Relaxed structures: Im-3m Na(111) on P42/mnm TaO2(100)

1 cell of Na(111) on 2 of TaO2(100), with [1-10] along [001]; the film is strained by −3.4% and −3.5% in the plane and +2.5% along its normal. The learned potential PET-MAD placed the film on the substrate, for up to three pairs of terminations. DFT then relaxed up to 6 Å on each side of the interface, with the rest of the substrate held and the rest of the film rigid, and the same atoms of each slab alone.

The interface (Na10O20Ta10), relaxed in r2SCAN+rVV10:
40
Lattice="-5.7068 0 0 -2.8534 -4.948 0 0 0 38.4" pbc="T T F"
O -7.13 -4.563 7.121
O -4.277 -4.563 7.121
Ta -5.702 -0.053 8.357
Ta -2.848 -0.053 8.357
O -4.277 -1.332 9.05
O -1.424 -1.332 9.05
O -5.711 -3.665 9.708
O -2.858 -3.665 9.708
Ta -7.134 -2.494 10.734
Ta -4.281 -2.494 10.734
O -5.711 -1.332 11.703
O -2.858 -1.332 11.703
O -7.136 -3.845 12.155
O -4.283 -3.845 12.155
Ta -2.853 0 13.2
Ta 0 0 13.2
O -4.25 -1.156 14.204
O -1.464 -1.128 14.218
O -5.726 -3.683 14.691
O -2.855 -3.621 14.752
Ta -7.029 -2.449 15.643
Ta -4.398 -2.469 15.654
O -2.868 -1.331 16.649
O -5.71 -1.227 16.731
O -4.288 -3.627 17.36
O -7.136 -3.503 17.397
Ta -5.783 -4.942 17.952
Ta -8.485 -4.842 18.058
O -1.444 -0.49 19.277
O -4.26 -0.391 19.439
Na -5.71 -1.868 20.484
Na -2.795 -0.462 21.211
Na -2.814 -3.749 22.819
Na -5.678 -2.163 24.036
Na -2.831 -0.509 25.138
Na -2.831 -3.812 26.467
Na -5.685 -2.162 27.753
Na -2.832 -0.514 29.034
Na -2.829 -3.805 30.04
Na -5.685 -2.158 31.366

The strained slab of Im-3m Na(111) alone (Na10), relaxed in r2SCAN+rVV10:
10
Lattice="-5.7068 0 0 -2.8534 -4.948 0 0 0 24" pbc="T T F"
Na -5.718 -2.164 6.517
Na -2.871 -0.499 7.929
Na -2.874 -3.793 8.861
Na -5.721 -2.156 10.172
Na -2.857 -0.508 11.509
Na -2.86 -3.81 12.583
Na -5.714 -2.16 13.869
Na -2.861 -0.512 15.15
Na -2.858 -3.803 16.156
Na -5.713 -2.156 17.483
